Relaxed point defects in CrSi11O25 (P2)

Each is one defect in a periodic cell, named by the atoms that it adds and removes. Nearby atoms may have rearranged, and its site needn't be the most stable one. Unless it was free, the lattice is the bulk crystal's, which may come from another functional.

One O vacancy (Cr2O49Si22, net moment 1.9 μB), relaxed in r2SCAN:
73
Lattice="7.3107 -6.8163 0.0586 7.3107 6.8163 0.0586 -18.1647 0 10.8843" pbc="T T T"
Cr 7.084 0.147 0.19
Si 11.116 2.978 0.236
O 1.093 1.37 0.314
O 7.061 1.7 0.253
O 4.964 4.41 0.548
O -1.153 -0.149 1.034
O 4.77 -2.92 1.091
O 10.217 2.035 1.184
O 2.883 3.011 1.189
O 6.014 -0.6 1.357
O 8.491 0.016 1.358
Si 1.914 1.809 1.648
Si 5.579 5.295 1.748
Si 9.166 1.267 2.145
Si 5.4 -1.891 2.152
O 2.808 0.585 2.203
O -0.518 -2.269 2.439
O 0.722 -4.548 2.643
O -2.883 -1.151 2.754
O 0.919 2.271 2.827
O 6.574 -2.545 3.03
O 4.23 -1.387 3.143
O -4.717 0.667 3.319
Si 0.08 -3.339 3.485
Si 3.474 -0.015 3.545
Si 0.261 3.341 3.837
Si -3.465 -0.16 3.882
O 4.562 0.999 4.157
O -2.334 0.9 4.315
O -1.116 -3.833 4.445
O 1.239 -2.685 4.4
O 1.448 4.182 4.53
O 2.319 -0.306 4.634
O -0.553 2.62 5.031
Si -1.995 -4.937 5.213
O -3.961 -0.992 5.174
Si 1.641 -1.526 5.449
Si -1.837 1.797 5.556
Si -5.291 -1.749 5.696
O -3.103 -4.247 6.147
O -6.45 -0.734 6.144
O -8.358 0.978 6.086
O -2.995 2.79 6.081
O 0.3 -1.034 6.204
O -4.608 4.778 6.485
O -1.469 0.828 6.787
O -4.876 -2.593 7.011
Si -7.239 0.338 7.035
Si -3.564 3.796 7.211
Si -0.262 -0.061 7.367
Si -3.675 -3.565 7.487
O -6.21 1.466 7.574
O -6.403 -5.873 7.761
O -9.649 -2.198 7.802
O -2.471 -2.798 8.233
O -7.919 -0.322 8.337
O -4.32 3.035 8.419
O -11.586 2.183 8.468
O -0.783 -0.874 8.653
Si -5.253 1.79 8.834
Si -8.919 -1.395 9
Si -12.889 1.396 9.006
O -4.298 0.517 9.195
Si -8.973 4.805 9.322
O -12.418 0.07 9.818
O -8.06 -2.385 9.928
O -10.039 -0.621 9.879
O -13.807 2.333 9.949
O -7.997 3.836 10.149
O -6.093 2.092 10.173
O -9.998 5.437 10.412
Cr -3.545 0.125 10.74
Si -7.105 -3.27 10.877
